Relaxed structures from a DFT study of Co at the coincidence interface of Cu(111) with N-terminated wurtzite AlN(000-1)

They can include metastable forms and reference structures, such as a clean host or a free molecule. Learned potentials proposed many of the starting structures, and made any amorphous part.

A slab (Al36CoCu87N36, net moment 6.8 μB), relaxed in r2SCAN with the first 31 atoms held:
160
Lattice="8.849 2.1896 0 -6.3207 6.5687 0 0 0 35.87" pbc="T T F"
N 1.267 1.196 14.029
N 4.219 1.945 14.029
N 7.164 2.667 14.021
N -0.851 3.387 14.015
N 2.095 4.127 14.029
N 5.051 4.865 14.015
N -2.94 5.584 14.015
N -0.003 6.316 14.021
N 2.949 7.043 14.021
Al 0.829 2.896 14.648
Al 3.787 3.656 14.648
Al -3.355 7.284 14.648
Al -4.211 4.38 14.658
Al 6.729 4.367 14.658
Al -1.257 5.089 14.658
Al 1.676 5.836 14.672
Al -0.412 8.021 14.672
Al 2.525 8.737 14.672
Cu -0.004 0.984 17.049
Cu 6.314 3.134 16.995
Cu -1.249 3.168 16.955
Cu -2.552 5.348 16.955
Cu 0.017 5.346 16.995
Cu 2.546 5.334 17.049
Cu 5.061 5.319 16.955
Cu -5.071 5.355 16.995
Cu -1.282 7.519 17.049
Cu 1.263 7.531 16.978
Cu 2.513 0.97 17.111
Cu 3.792 3.136 17.111
Cu 1.276 3.161 17.111
Co 1.291 7.555 5.47
N 1.647 5.92 6.469
N -0.333 7.976 6.47
N 2.445 8.669 6.457
N 0.83 2.907 6.57
N 6.734 4.358 6.621
N 4.624 6.554 6.613
N -3.374 7.277 6.583
N 3.794 3.643 6.685
N -1.272 5.092 6.782
Al 1.239 1.189 6.94
Al 4.254 1.879 6.974
Al 2.046 4.165 6.97
Al -0.844 3.329 7.063
Al 5.098 4.9 7.066
Al -3.017 5.581 7.068
Al 7.128 2.731 7.172
Al -0.005 6.311 7.225
Al 3.015 7.008 7.171
N 1.243 1.185 8.95
N 4.235 1.937 8.954
N -0.844 3.405 9.029
N 2.107 4.148 8.953
N 5.048 4.85 9.033
N -2.94 5.586 9.03
N 7.164 2.653 9.057
N 0.003 6.318 9.087
N 2.936 7.048 9.057
Al 2.943 0.731 9.532
Al 0.853 2.902 9.528
Al 5.887 1.458 9.631
Al 3.785 3.635 9.557
Al 6.737 4.377 9.585
Al -1.273 5.089 9.621
Al 1.694 5.817 9.63
Al -6.315 6.565 9.618
Al 4.642 6.556 9.586
N 0.849 2.905 11.487
N 3.784 3.635 11.499
N 6.739 4.367 11.514
N -1.263 5.096 11.531
N 1.688 5.823 11.534
N 4.635 6.563 11.514
N -3.371 7.296 11.488
N -0.428 8.02 11.534
N 2.529 8.751 11.529
Al 1.269 1.209 12.094
Al 4.205 1.939 12.102
Al 7.161 2.67 12.103
Al -0.839 3.387 12.084
Al 2.103 4.117 12.101
Al 5.051 4.856 12.082
Al -2.951 5.592 12.085
Al -0.001 6.313 12.107
Al 2.954 7.046 12.104
Cu -0.01 2.426 19.12
Cu 5.068 2.408 19.133
Cu 7.581 2.411 19.11
Cu -3.805 4.604 19.06
Cu -1.266 4.618 19.06
Cu 1.264 4.627 19.134
Cu 3.799 4.611 19.12
Cu 6.325 4.603 19.059
Cu -5.076 6.792 19.133
Cu -2.533 6.788 19.12
Cu 0.005 6.802 19.111
Cu 2.518 6.804 19.11
Cu 2.526 2.419 19.166
Cu -2.535 3.874 21.114
Cu -1.278 1.68 21.159
Cu 1.249 1.683 21.188
Cu 3.793 1.678 21.188
Cu 6.319 1.679 21.185
Cu -0.013 3.881 21.166
Cu 2.523 3.884 21.189
Cu 5.058 3.876 21.164
Cu -3.802 6.057 21.163
Cu -1.263 6.06 21.16
Cu 1.259 6.071 21.186
Cu 3.785 6.073 21.159
Cu 2.515 8.253 21.186
Cu -0.02 0.95 23.248
Cu 2.515 0.951 23.236
Cu -1.282 3.142 23.201
Cu 3.788 3.143 23.235
Cu 6.312 3.136 23.244
Cu 1.253 3.15 23.237
Cu -5.073 5.336 23.245
Cu -2.532 5.326 23.201
Cu -0.004 5.339 23.246
Cu 2.521 5.346 23.248
Cu 5.05 5.341 23.2
Cu -1.265 7.516 23.248
Cu 1.254 7.524 23.266
Cu -0.036 2.412 25.27
Cu 2.516 2.408 25.291
Cu 5.051 2.398 25.31
Cu 7.565 2.388 25.344
Cu -3.792 4.614 25.265
Cu -1.267 4.578 25.266
Cu 1.258 4.609 25.312
Cu 3.795 4.616 25.269
Cu 6.289 4.599 25.264
Cu -5.081 6.787 25.311
Cu -2.532 6.764 25.27
Cu 0.008 6.79 25.347
Cu 2.503 6.804 25.346
Cu -1.389 1.639 27.307
Cu 3.778 1.598 27.302
Cu 1.189 1.715 27.302
Cu -2.539 3.864 27.312
Cu 2.584 3.901 27.301
Cu -1.188 5.973 27.309
Cu 3.807 6.171 27.307
Cu 0.042 3.844 27.359
Cu 5.002 3.83 27.357
Cu -3.813 6.108 27.358
Cu 6.266 1.635 27.516
Cu 1.309 6.038 27.517
Cu 2.502 8.301 27.513
Cu -0.282 1.995 29.323
Cu 6.056 4.624 29.35
Cu -3.644 4.795 29.348
Cu 3.564 5.035 29.322
Cu -2.047 6.751 29.325
Cu 2.05 1.006 29.372
Cu 3.969 2.698 29.372
Cu 1.542 3.511 29.372
Cu -1.177 4.356 29.35

A slab (Al36Cu88N36, net moment 5.9 μB), relaxed in r2SCAN with the first 31 atoms held:
160
Lattice="8.849 2.1896 0 -6.3207 6.5687 0 0 0 35.87" pbc="T T F"
N 1.267 1.196 14.029
N 4.219 1.945 14.029
N 7.164 2.667 14.021
N -0.851 3.387 14.015
N 2.095 4.127 14.029
N 5.051 4.865 14.015
N -2.94 5.584 14.015
N -0.003 6.316 14.021
N 2.949 7.043 14.021
Al 0.829 2.896 14.648
Al 3.787 3.656 14.648
Al -3.355 7.284 14.648
Al -4.211 4.38 14.658
Al 6.729 4.367 14.658
Al -1.257 5.089 14.658
Al 1.676 5.836 14.672
Al -0.412 8.021 14.672
Al 2.525 8.737 14.672
Cu -0.004 0.984 17.049
Cu 6.314 3.134 16.995
Cu -1.249 3.168 16.955
Cu -2.552 5.348 16.955
Cu 0.017 5.346 16.995
Cu 2.546 5.334 17.049
Cu 5.061 5.319 16.955
Cu -5.071 5.355 16.995
Cu -1.282 7.519 17.049
Cu 1.263 7.531 16.978
Cu 2.513 0.97 17.111
Cu 3.792 3.136 17.111
Cu 1.276 3.161 17.111
N 0.842 2.909 6.502
N 4.634 6.559 6.502
N -0.423 8.018 6.501
N 3.791 3.639 6.729
N 6.741 4.369 6.729
N -1.265 5.098 6.729
N 1.685 5.828 6.728
N -3.372 7.288 6.729
N 2.527 8.748 6.728
Al 1.244 1.284 7.069
Al 4.29 1.914 7.069
Al 7.104 2.61 7.066
Al -0.767 3.373 7.067
Al 2.048 4.07 7.069
Al 5.036 4.933 7.067
Al -3.008 5.53 7.067
Al -0.02 6.393 7.066
Al 3.025 7.023 7.066
N 1.265 1.201 9.018
N 4.208 1.938 9.017
N 7.166 2.669 9.015
N -0.848 3.396 9.016
N 2.109 4.129 9.018
N 5.055 4.851 9.016
N -2.946 5.59 9.016
N 0.001 6.31 9.015
N 2.943 7.047 9.015
Al 0.842 2.908 9.585
Al 3.79 3.639 9.596
Al 6.74 4.368 9.592
Al -1.264 5.098 9.592
Al 1.685 5.829 9.594
Al 4.634 6.56 9.58
Al -3.372 7.289 9.596
Al -0.423 8.018 9.583
Al 2.527 8.748 9.594
N 0.842 2.907 11.512
N 3.789 3.64 11.519
N 6.738 4.367 11.511
N -1.262 5.097 11.512
N 1.685 5.829 11.515
N 4.634 6.562 11.505
N -3.37 7.29 11.519
N -0.423 8.017 11.508
N 2.526 8.748 11.515
Al 1.263 1.203 12.104
Al 4.216 1.938 12.104
Al 7.161 2.665 12.099
Al -0.847 3.392 12.094
Al 2.102 4.127 12.104
Al 5.054 4.86 12.094
Al -2.947 5.584 12.094
Al 0 6.315 12.099
Al 2.949 7.046 12.099
Cu -0.009 2.423 19.118
Cu 5.068 2.407 19.134
Cu 7.581 2.409 19.107
Cu -3.804 4.604 19.064
Cu -1.267 4.616 19.06
Cu 1.265 4.625 19.134
Cu 3.799 4.611 19.123
Cu 6.325 4.602 19.061
Cu -5.074 6.792 19.133
Cu -2.533 6.788 19.121
Cu 0.006 6.8 19.108
Cu 2.521 6.803 19.112
Cu 2.526 2.421 19.166
Cu -2.535 3.872 21.119
Cu -1.278 1.677 21.154
Cu 1.253 1.683 21.191
Cu 3.792 1.679 21.189
Cu 6.323 1.676 21.182
Cu -0.012 3.873 21.16
Cu 2.523 3.885 21.197
Cu 5.056 3.874 21.166
Cu -3.8 6.057 21.168
Cu -1.261 6.057 21.154
Cu 1.263 6.067 21.183
Cu 3.788 6.071 21.168
Cu 2.519 8.251 21.182
Cu -0.018 0.95 23.238
Cu 2.517 0.951 23.248
Cu -1.28 3.133 23.202
Cu 1.255 3.146 23.245
Cu 3.785 3.144 23.244
Cu 6.31 3.137 23.234
Cu -2.529 5.328 23.203
Cu 0.002 5.322 23.226
Cu 5.053 5.338 23.212
Cu -1.265 7.515 23.233
Cu -5.075 5.336 23.252
Cu 2.524 5.347 23.264
Cu 1.263 7.515 23.258
Cu -0.026 2.4 25.281
Cu 2.514 2.409 25.315
Cu 5.047 2.404 25.301
Cu 7.569 2.384 25.308
Cu -3.788 4.621 25.259
Cu -1.263 4.568 25.254
Cu 1.274 4.603 25.328
Cu 3.807 4.62 25.29
Cu 6.3 4.594 25.279
Cu 0.003 6.74 25.283
Cu -5.1 6.792 25.314
Cu -2.523 6.78 25.276
Cu 2.494 6.802 25.394
Cu -1.355 1.615 27.312
Cu 3.79 1.646 27.337
Cu 0.047 3.823 27.337
Cu -2.52 3.876 27.317
Cu 2.629 3.911 27.331
Cu -1.233 5.949 27.305
Cu -3.834 6.147 27.3
Cu 3.851 6.189 27.323
Cu -0.022 8.079 27.299
Cu 1.202 1.711 27.357
Cu 5.064 3.848 27.39
Cu 1.315 5.988 27.641
Cu 2.482 8.285 27.608
Cu 6.547 2.562 29.333
Cu -3.412 5.079 29.34
Cu -1.588 7.076 29.339
Cu 2.309 1.073 29.356
Cu -0.314 1.989 29.374
Cu 4.053 2.886 29.441
Cu 1.527 3.541 29.366
Cu -1.027 4.461 29.357
Cu 6 4.879 29.437
Cu 3.476 5.195 29.361

A slab (Al36CoCu87N36, net moment 7.8 μB), relaxed in r2SCAN with the first 31 atoms held:
160
Lattice="8.849 2.1896 0 -6.3207 6.5687 0 0 0 35.87" pbc="T T F"
N 1.267 1.196 14.029
N 4.219 1.945 14.029
N 7.164 2.667 14.021
N -0.851 3.387 14.015
N 2.095 4.127 14.029
N 5.051 4.865 14.015
N -2.94 5.584 14.015
N -0.003 6.316 14.021
N 2.949 7.043 14.021
Al 0.829 2.896 14.648
Al 3.787 3.656 14.648
Al -3.355 7.284 14.648
Al -4.211 4.38 14.658
Al 6.729 4.367 14.658
Al -1.257 5.089 14.658
Al 1.676 5.836 14.672
Al -0.412 8.021 14.672
Al 2.525 8.737 14.672
Cu -0.004 0.984 17.049
Cu 6.314 3.134 16.995
Cu -1.249 3.168 16.955
Cu -2.552 5.348 16.955
Cu 0.017 5.346 16.995
Cu 2.546 5.334 17.049
Cu 5.061 5.319 16.955
Cu -5.071 5.355 16.995
Cu -1.282 7.519 17.049
Cu 1.263 7.531 16.978
Cu 2.513 0.97 17.111
Cu 3.792 3.136 17.111
Cu 1.276 3.161 17.111
N 0.842 2.909 6.502
N 4.634 6.559 6.502
N -0.423 8.018 6.5
N 3.791 3.639 6.73
N 6.74 4.369 6.729
N -1.265 5.098 6.729
N 1.684 5.828 6.728
N -3.372 7.289 6.729
N 2.527 8.748 6.728
Al 1.244 1.284 7.069
Al 4.29 1.914 7.068
Al 7.104 2.61 7.066
Al -0.767 3.373 7.067
Al 2.047 4.07 7.069
Al 5.036 4.934 7.067
Al -3.008 5.53 7.067
Al -0.02 6.393 7.066
Al 3.026 7.023 7.066
N 1.265 1.201 9.017
N 4.208 1.938 9.017
N 7.166 2.669 9.015
N -0.848 3.396 9.016
N 2.109 4.129 9.017
N 5.055 4.851 9.016
N -2.946 5.59 9.016
N 0.001 6.31 9.015
N 2.943 7.047 9.015
Al 0.842 2.908 9.585
Al 3.79 3.639 9.596
Al 6.74 4.368 9.592
Al -1.264 5.098 9.592
Al 1.685 5.829 9.595
Al 4.634 6.56 9.58
Al -3.372 7.289 9.596
Al -0.423 8.018 9.583
Al 2.527 8.748 9.595
N 0.842 2.907 11.512
N 3.789 3.64 11.519
N 6.738 4.367 11.512
N -1.262 5.097 11.511
N 1.685 5.829 11.515
N 4.634 6.562 11.505
N -3.37 7.29 11.519
N -0.423 8.017 11.508
N 2.526 8.748 11.515
Al 1.263 1.203 12.104
Al 4.216 1.938 12.104
Al 7.161 2.665 12.099
Al -0.847 3.392 12.094
Al 2.102 4.127 12.104
Al 5.054 4.86 12.094
Al -2.947 5.584 12.094
Al 0 6.315 12.099
Al 2.949 7.046 12.099
Cu -0.009 2.426 19.12
Cu 5.068 2.409 19.133
Cu 7.581 2.412 19.109
Cu -3.803 4.605 19.063
Cu -1.267 4.618 19.063
Cu 1.264 4.627 19.133
Cu 3.799 4.612 19.12
Cu 6.326 4.605 19.063
Cu -5.075 6.793 19.132
Cu -2.533 6.79 19.12
Cu 0.005 6.801 19.11
Cu 2.52 6.804 19.109
Cu 2.526 2.42 19.164
Cu -2.535 3.875 21.125
Cu -1.278 1.681 21.159
Cu 1.251 1.683 21.188
Cu 3.792 1.68 21.189
Cu 6.319 1.68 21.183
Cu -0.011 3.88 21.163
Cu 2.523 3.883 21.189
Cu 5.056 3.876 21.164
Cu -3.8 6.058 21.164
Cu -1.264 6.06 21.159
Cu 1.26 6.071 21.183
Cu 3.787 6.072 21.16
Cu 2.516 8.253 21.183
Cu -0.016 0.954 23.243
Cu 2.515 0.951 23.24
Cu -1.276 3.144 23.209
Cu 3.79 3.143 23.239
Cu 6.313 3.139 23.239
Cu 1.255 3.151 23.24
Cu -5.071 5.336 23.241
Cu -2.536 5.331 23.21
Cu -0.005 5.337 23.24
Cu 2.523 5.342 23.243
Cu 5.049 5.337 23.21
Cu -1.268 7.517 23.243
Cu 1.255 7.524 23.259
Cu -0.015 2.416 25.281
Cu 2.517 2.41 25.294
Cu 5.054 2.402 25.31
Cu 7.576 2.399 25.326
Cu -3.8 4.601 25.274
Cu -1.275 4.595 25.273
Cu 1.255 4.612 25.312
Cu 3.789 4.601 25.282
Cu 6.307 4.601 25.272
Cu -5.079 6.785 25.312
Cu -2.543 6.781 25.284
Cu -0.004 6.796 25.329
Cu 2.506 6.793 25.328
Cu -1.294 1.679 27.317
Cu 1.236 1.682 27.335
Cu 3.787 1.659 27.335
Co -2.538 3.866 27.333
Cu 2.532 3.881 27.335
Cu -1.268 6.037 27.322
Cu 3.793 6.071 27.318
Cu 6.305 1.708 27.449
Cu -0.016 3.86 27.353
Cu 5.044 3.876 27.353
Cu -3.794 6.052 27.359
Cu 1.227 6.037 27.453
Cu 2.547 8.234 27.452
Cu 2.445 0.945 29.336
Cu -0.129 1.107 29.327
Cu 3.827 3.081 29.336
Cu 1.284 3.21 29.336
Cu -3.829 4.563 29.321
Cu -1.278 4.625 29.321
Cu 6.345 4.575 29.32
Cu 2.709 5.355 29.328
Cu -1.349 7.339 29.328
Cu 1.25 7.521 29.379

A slab (Al36CoCu87N36, net moment 7.8 μB), relaxed in r2SCAN with the first 31 atoms held:
160
Lattice="8.849 2.1896 0 -6.3207 6.5687 0 0 0 35.87" pbc="T T F"
N 1.267 1.196 14.029
N 4.219 1.945 14.029
N 7.164 2.667 14.021
N -0.851 3.387 14.015
N 2.095 4.127 14.029
N 5.051 4.865 14.015
N -2.94 5.584 14.015
N -0.003 6.316 14.021
N 2.949 7.043 14.021
Al 0.829 2.896 14.648
Al 3.787 3.656 14.648
Al -3.355 7.284 14.648
Al -4.211 4.38 14.658
Al 6.729 4.367 14.658
Al -1.257 5.089 14.658
Al 1.676 5.836 14.672
Al -0.412 8.021 14.672
Al 2.525 8.737 14.672
Cu -0.004 0.984 17.049
Cu 6.314 3.134 16.995
Cu -1.249 3.168 16.955
Cu -2.552 5.348 16.955
Cu 0.017 5.346 16.995
Cu 2.546 5.334 17.049
Cu 5.061 5.319 16.955
Cu -5.071 5.355 16.995
Cu -1.282 7.519 17.049
Cu 1.263 7.531 16.978
Cu 2.513 0.97 17.111
Cu 3.792 3.136 17.111
Cu 1.276 3.161 17.111
N 0.842 2.909 6.502
N 4.634 6.559 6.501
N -0.423 8.018 6.5
N 3.791 3.639 6.73
N 6.74 4.369 6.729
N -1.265 5.098 6.729
N 1.684 5.828 6.729
N -3.372 7.289 6.729
N 2.527 8.748 6.729
Al 1.244 1.284 7.069
Al 4.29 1.914 7.068
Al 7.104 2.61 7.066
Al -0.767 3.373 7.067
Al 2.048 4.07 7.069
Al 5.036 4.934 7.067
Al -3.008 5.53 7.066
Al -0.02 6.393 7.066
Al 3.026 7.023 7.066
N 1.265 1.201 9.017
N 4.208 1.938 9.017
N 7.166 2.669 9.015
N -0.848 3.396 9.016
N 2.109 4.129 9.017
N 5.055 4.851 9.016
N -2.947 5.59 9.016
N 0.001 6.31 9.015
N 2.943 7.047 9.015
Al 0.842 2.908 9.585
Al 3.79 3.639 9.596
Al 6.74 4.368 9.592
Al -1.264 5.098 9.592
Al 1.685 5.829 9.594
Al 4.634 6.56 9.58
Al -3.372 7.289 9.596
Al -0.423 8.018 9.583
Al 2.527 8.748 9.595
N 0.842 2.907 11.512
N 3.789 3.64 11.519
N 6.738 4.367 11.512
N -1.262 5.097 11.512
N 1.685 5.829 11.515
N 4.634 6.562 11.505
N -3.37 7.29 11.519
N -0.423 8.017 11.508
N 2.526 8.748 11.515
Al 1.263 1.203 12.104
Al 4.216 1.938 12.104
Al 7.161 2.665 12.099
Al -0.846 3.392 12.094
Al 2.102 4.127 12.104
Al 5.054 4.86 12.094
Al -2.947 5.584 12.094
Al 0 6.315 12.099
Al 2.949 7.046 12.1
Cu -0.01 2.425 19.12
Cu 5.068 2.408 19.134
Cu 7.581 2.411 19.109
Cu -3.804 4.605 19.063
Cu -1.267 4.618 19.062
Cu 1.265 4.626 19.133
Cu 3.799 4.612 19.121
Cu 6.326 4.604 19.062
Cu -5.076 6.792 19.132
Cu -2.533 6.79 19.121
Cu 0.005 6.801 19.11
Cu 2.52 6.803 19.11
Cu 2.526 2.42 19.165
Cu -2.536 3.874 21.123
Cu -1.279 1.68 21.158
Cu 1.25 1.682 21.187
Cu 3.792 1.68 21.19
Cu 6.319 1.679 21.184
Cu -0.012 3.878 21.162
Cu 2.524 3.882 21.19
Cu 5.056 3.876 21.166
Cu -3.8 6.057 21.164
Cu -1.264 6.059 21.16
Cu 1.26 6.07 21.184
Cu 3.787 6.072 21.161
Cu 2.516 8.251 21.183
Cu -0.019 0.95 23.24
Cu 2.513 0.951 23.239
Cu -1.278 3.142 23.207
Cu 3.79 3.142 23.241
Cu 6.312 3.136 23.241
Cu 1.255 3.15 23.237
Cu -5.072 5.334 23.244
Cu -2.536 5.329 23.21
Cu -0.005 5.336 23.239
Cu 2.523 5.343 23.244
Cu 5.049 5.337 23.212
Cu -1.267 7.515 23.243
Cu 1.256 7.521 23.261
Cu -0.013 2.407 25.27
Cu 2.518 2.409 25.296
Cu 5.054 2.401 25.314
Cu 7.573 2.392 25.33
Cu -3.801 4.602 25.274
Cu -1.273 4.592 25.268
Cu 1.257 4.612 25.314
Cu 3.785 4.603 25.282
Cu 6.306 4.599 25.269
Cu -5.082 6.783 25.311
Cu -2.544 6.785 25.276
Cu -0.002 6.792 25.335
Cu 2.501 6.79 25.344
Cu -1.3 1.674 27.306
Cu 1.237 1.682 27.336
Cu 3.788 1.655 27.339
Cu -0.011 3.842 27.33
Cu -2.535 3.864 27.325
Cu 2.543 3.882 27.339
Cu 5.042 3.878 27.347
Cu -1.274 6.027 27.308
Cu -3.794 6.061 27.347
Cu 3.8 6.083 27.324
Cu 6.3 1.706 27.464
Co 1.221 6.024 27.501
Cu 2.545 8.24 27.465
Cu 2.437 0.944 29.335
Cu -0.144 1.152 29.328
Cu 3.847 3.071 29.336
Cu 1.286 3.238 29.33
Cu -3.784 4.605 29.31
Cu -1.217 4.602 29.299
Cu 6.332 4.578 29.309
Cu 2.76 5.363 29.345
Cu -1.355 7.298 29.326
Cu 1.258 7.536 29.404

A slab (Al36CoCu87N36, net moment 7.8 μB), relaxed in r2SCAN with the first 31 atoms held:
160
Lattice="8.849 2.1896 0 -6.3207 6.5687 0 0 0 35.87" pbc="T T F"
N 1.267 1.196 14.029
N 4.219 1.945 14.029
N 7.164 2.667 14.021
N -0.851 3.387 14.015
N 2.095 4.127 14.029
N 5.051 4.865 14.015
N -2.94 5.584 14.015
N -0.003 6.316 14.021
N 2.949 7.043 14.021
Al 0.829 2.896 14.648
Al 3.787 3.656 14.648
Al -3.355 7.284 14.648
Al -4.211 4.38 14.658
Al 6.729 4.367 14.658
Al -1.257 5.089 14.658
Al 1.676 5.836 14.672
Al -0.412 8.021 14.672
Al 2.525 8.737 14.672
Cu -0.004 0.984 17.049
Cu 6.314 3.134 16.995
Cu -1.249 3.168 16.955
Cu -2.552 5.348 16.955
Cu 0.017 5.346 16.995
Cu 2.546 5.334 17.049
Cu 5.061 5.319 16.955
Cu -5.071 5.355 16.995
Cu -1.282 7.519 17.049
Cu 1.263 7.531 16.978
Cu 2.513 0.97 17.111
Cu 3.792 3.136 17.111
Cu 1.276 3.161 17.111
N 0.842 2.909 6.502
N 4.634 6.559 6.502
N -0.423 8.018 6.501
N 3.791 3.639 6.729
N 6.74 4.369 6.729
N -1.265 5.098 6.729
N 1.684 5.828 6.727
N -3.372 7.288 6.729
N 2.527 8.749 6.728
Al 1.244 1.284 7.069
Al 4.289 1.914 7.068
Al 7.104 2.61 7.066
Al -0.767 3.373 7.067
Al 2.048 4.07 7.068
Al 5.036 4.933 7.067
Al -3.008 5.53 7.067
Al -0.02 6.393 7.066
Al 3.025 7.023 7.066
N 1.265 1.201 9.017
N 4.208 1.938 9.017
N 7.166 2.669 9.014
N -0.848 3.396 9.016
N 2.109 4.129 9.017
N 5.055 4.851 9.016
N -2.946 5.59 9.016
N 0.001 6.31 9.015
N 2.943 7.047 9.014
Al 0.842 2.908 9.585
Al 3.79 3.639 9.596
Al 6.74 4.368 9.591
Al -1.264 5.098 9.592
Al 1.685 5.829 9.594
Al 4.633 6.56 9.58
Al -3.372 7.289 9.596
Al -0.423 8.018 9.583
Al 2.527 8.748 9.594
N 0.842 2.907 11.512
N 3.789 3.64 11.519
N 6.738 4.367 11.511
N -1.262 5.097 11.512
N 1.685 5.829 11.515
N 4.634 6.562 11.505
N -3.37 7.29 11.519
N -0.423 8.017 11.508
N 2.526 8.749 11.515
Al 1.263 1.203 12.104
Al 4.216 1.938 12.104
Al 7.161 2.665 12.099
Al -0.847 3.392 12.094
Al 2.102 4.127 12.104
Al 5.054 4.86 12.094
Al -2.947 5.584 12.094
Al 0 6.315 12.099
Al 2.949 7.046 12.099
Cu -0.01 2.425 19.119
Cu 5.067 2.411 19.133
Cu 7.58 2.413 19.111
Cu -3.803 4.606 19.066
Cu -1.269 4.619 19.064
Cu 1.262 4.627 19.131
Cu 3.799 4.614 19.118
Cu 6.326 4.606 19.064
Cu -5.076 6.792 19.133
Cu -2.534 6.79 19.121
Cu 0.003 6.802 19.109
Cu 2.519 6.805 19.109
Cu 2.525 2.42 19.162
Cu -2.535 3.876 21.134
Cu -1.275 1.685 21.161
Cu 1.253 1.682 21.186
Cu 3.792 1.683 21.188
Cu 6.317 1.681 21.182
Cu -0.013 3.878 21.161
Cu 2.521 3.886 21.182
Cu 5.056 3.883 21.164
Cu -3.799 6.058 21.168
Cu -1.268 6.059 21.162
Cu 1.256 6.071 21.181
Cu 3.787 6.073 21.162
Cu 2.516 8.251 21.183
Cu 2.519 0.949 23.242
Cu -0.012 0.953 23.239
Cu -1.275 3.147 23.22
Cu 1.255 3.148 23.229
Cu 3.786 3.15 23.228
Cu 6.311 3.145 23.229
Cu -5.068 5.336 23.246
Cu -2.539 5.328 23.233
Cu -0.013 5.333 23.237
Cu 2.519 5.342 23.236
Cu 5.048 5.344 23.224
Cu -1.274 7.515 23.243
Cu 1.25 7.522 23.253
Cu -0.007 2.419 25.281
Cu 2.52 2.413 25.288
Cu 5.045 2.408 25.288
Cu 7.577 2.41 25.299
Cu -3.811 4.603 25.314
Cu -1.28 4.602 25.305
Cu 1.249 4.607 25.292
Cu 3.78 4.608 25.285
Cu 6.31 4.609 25.275
Cu -5.064 6.785 25.313
Cu -2.544 6.775 25.311
Cu -0.024 6.779 25.317
Cu 2.507 6.789 25.312
Cu -1.274 1.683 27.313
Cu 1.247 1.669 27.331
Co 3.781 1.664 27.343
Cu 6.318 1.669 27.337
Cu 2.508 3.881 27.328
Cu 5.046 3.873 27.317
Cu -2.543 3.897 27.365
Cu -0.021 3.9 27.355
Cu -3.795 6.037 27.435
Cu -1.291 6.036 27.434
Cu 1.225 6.05 27.39
Cu 3.78 6.085 27.368
Cu 2.549 8.228 27.382
Cu 2.522 1.042 29.342
Cu -1.28 3.098 29.311
Cu 1.245 3.156 29.343
Cu 2.519 5.337 29.327
Cu 5.05 5.283 29.319
Cu 1.252 7.548 29.335
Cu -1.281 7.619 29.344
Cu -0.01 0.978 29.352
Cu 6.325 3.149 29.387
Cu 3.771 3.182 29.391
